Relaxed structures: Be4IrAl

In Be4IrAl, every Al atom was replaced by Ga, In or Tl. Each began in the structure of Be4IrAl, and the atoms and the lattice relaxed within its symmetry.

Be4IrAl (F-43m), relaxed in LDA (GPAW):
{"group": "F-43m", "cell": {"a": 6.036}, "sites": [["Al", "4c", 0.25, 0.25, 0.25], ["Be", "16e", 0.1252, 0.1252, 0.6252], ["Ir", "4a", 0, 0, 0]]}

Be4IrAl (F-43m), relaxed in MS0 (VASP):
{"group": "F-43m", "cell": {"a": 6.084}, "sites": [["Al", "4c", 0.25, 0.25, 0.25], ["Be", "16e", 0.1247, 0.1247, 0.6247], ["Ir", "4a", 0, 0, 0]]}

Be4IrGa (F-43m), relaxed in PBEsol (VASP):
{"group": "F-43m", "cell": {"a": 6.102}, "sites": [["Be", "16e", 0.1253, 0.1253, 0.6253], ["Ga", "4c", 0.25, 0.25, 0.25], ["Ir", "4a", 0, 0, 0]]}

Be4IrGa (F-43m), relaxed in LDA (GPAW):
{"group": "F-43m", "cell": {"a": 6.064}, "sites": [["Be", "16e", 0.1254, 0.1254, 0.6254], ["Ga", "4c", 0.25, 0.25, 0.25], ["Ir", "4a", 0, 0, 0]]}

Be4IrGa (F-43m), relaxed in MS0 (VASP):
{"group": "F-43m", "cell": {"a": 6.1}, "sites": [["Be", "16e", 0.1247, 0.1247, 0.6247], ["Ga", "4c", 0.25, 0.25, 0.25], ["Ir", "4a", 0, 0, 0]]}

Be4IrIn (F-43m), relaxed in PBEsol (VASP):
{"group": "F-43m", "cell": {"a": 6.327}, "sites": [["Be", "16e", 0.1262, 0.1262, 0.6262], ["In", "4c", 0.25, 0.25, 0.25], ["Ir", "4a", 0, 0, 0]]}

Be4IrIn (F-43m), relaxed in LDA (GPAW):
{"group": "F-43m", "cell": {"a": 6.273}, "sites": [["Be", "16e", 0.1263, 0.1263, 0.6263], ["In", "4c", 0.25, 0.25, 0.25], ["Ir", "4a", 0, 0, 0]]}

Be4IrIn (F-43m), relaxed in MS0 (VASP):
{"group": "F-43m", "cell": {"a": 6.323}, "sites": [["Be", "16e", 0.1256, 0.1256, 0.6256], ["In", "4c", 0.25, 0.25, 0.25], ["Ir", "4a", 0, 0, 0]]}

Be4IrTl (F-43m), relaxed in PBEsol (VASP):
{"group": "F-43m", "cell": {"a": 6.41}, "sites": [["Be", "16e", 0.1268, 0.1268, 0.6268], ["Ir", "4a", 0, 0, 0], ["Tl", "4c", 0.25, 0.25, 0.25]]}

Be4IrTl (F-43m), relaxed in LDA (GPAW):
{"group": "F-43m", "cell": {"a": 6.354}, "sites": [["Be", "16e", 0.1268, 0.1268, 0.6268], ["Ir", "4a", 0, 0, 0], ["Tl", "4c", 0.25, 0.25, 0.25]]}

Be4IrTl (F-43m), relaxed in MS0 (VASP):
{"group": "F-43m", "cell": {"a": 6.397}, "sites": [["Be", "16e", 0.1262, 0.1262, 0.6262], ["Ir", "4a", 0, 0, 0], ["Tl", "4c", 0.25, 0.25, 0.25]]}

Be4IrIn (F-43m), held on the lattice of Be4IrAl, relaxed in r2SCAN (VASP):
{"group": "F-43m", "cell": {"a": 6.094}, "sites": [["Be", "16e", 0.126, 0.126, 0.626], ["In", "4c", 0.25, 0.25, 0.25], ["Ir", "4a", 0, 0, 0]]}

Be4IrIn (F-43m), held on the lattice of Be4IrAl, relaxed in PBEsol (VASP):
{"group": "F-43m", "cell": {"a": 6.082}, "sites": [["Be", "16e", 0.126, 0.126, 0.626], ["In", "4c", 0.25, 0.25, 0.25], ["Ir", "4a", 0, 0, 0]]}

Be4IrIn (F-43m), held on the lattice of Be4IrAl, relaxed in LDA (GPAW):
{"group": "F-43m", "cell": {"a": 6.036}, "sites": [["Be", "16e", 0.126, 0.126, 0.626], ["In", "4c", 0.25, 0.25, 0.25], ["Ir", "4a", 0, 0, 0]]}

Be4IrIn (F-43m), held on the lattice of Be4IrAl, relaxed in MS0 (VASP):
{"group": "F-43m", "cell": {"a": 6.084}, "sites": [["Be", "16e", 0.1255, 0.1255, 0.6255], ["In", "4c", 0.25, 0.25, 0.25], ["Ir", "4a", 0, 0, 0]]}
